Crystal record: CoMnO2F2 (Cmmm)

CoMnO2F2 was built from CuMnO2F2 (Cmmm; itself a constructed crystal) by replacing Cu by Cr, then replacing Cr by Co.

r2SCAN+rVV10: meta-GGA DFT (our DFT code), gave the structure
rVV10: plane-wave DFT (our DFT code), relaxed for itself

Computing times, on virtual CPUs of a shared AMD EPYC server
Method | k-points | One run
r2SCAN+rVV10 (our DFT code) | 8×8×12 | 1.7 min on 1 CPU
r2SCAN+rVV10 (VASP) | 8×8×12 | not given
rVV10 (our DFT code) | 8×8×12 | 47 s on 1 CPU
r2SCAN (our DFT code) | 8×8×12 | 52 s on 1 CPU
HSE06 (our DFT code) | 7×7×10 | 84 s on 6 CPUs
One run is the wall time to compute the 6-atom cell from scratch, at fixed geometry with those k-points, plus any analysis of its bands, orbitals and charges, which differs between methods.

r2SCAN+rVV10 tends to overstate a metal's moments. r2SCAN+rVV10 often misses the gap of magnetic compounds like this one. The formation energy's elemental references include antiferromagnetic fcc Mn. The density of states is a broadened average over interpolated bands, and can be 20% or more from the value at the Fermi level itself. Bulk CoMnO2F2 was computed with parallel spins. At its relaxed geometry under rVV10, the lower of two antiparallel starts ends about 160 meV per magnetic atom lower, so the moment, gap and stability given are not the ground state's.

Property | Method and value
Formation energy (eV/atom) | r2SCAN+rVV10 gives −2.029, rVV10 gives −1.778
Spin moment per atom (μB) | r2SCAN+rVV10 gives 1.08, rVV10 gives 0.96
Volume per atom (Å³) | r2SCAN+rVV10 gives 10.50, rVV10 gives 10.83
Density of states at E_F (states/eV per atom) | r2SCAN+rVV10 gives 0.29, rVV10 gives 0.72
Highest phonon at Γ (cm⁻¹) | rVV10 gives 653

It has no band gap in r2SCAN+rVV10. In VASP, r2SCAN+rVV10 gives a density of states at E_F of 0.38 states/eV per atom. PBEsol+DMFT in the program w2dynamics has no result, as its moments came out too far above those with which the cell was relaxed.

At 0 K, rVV10 finds it unstable in this magnetic order.

The crystal is orthorhombic (Cmmm). Its primitive cell in POSCAR format:
CoMnO2F2
1.0
3.0251 -3.4909 0
3.0251 3.4909 0
0 0 2.9835
O F Mn Co
2 2 1 1
Direct
0.1934 0.1934 0.5
0.8066 0.8066 0.5
0.6948 0.3052 0
0.3052 0.6948 0
0.5 0.5 0.5
0 0 0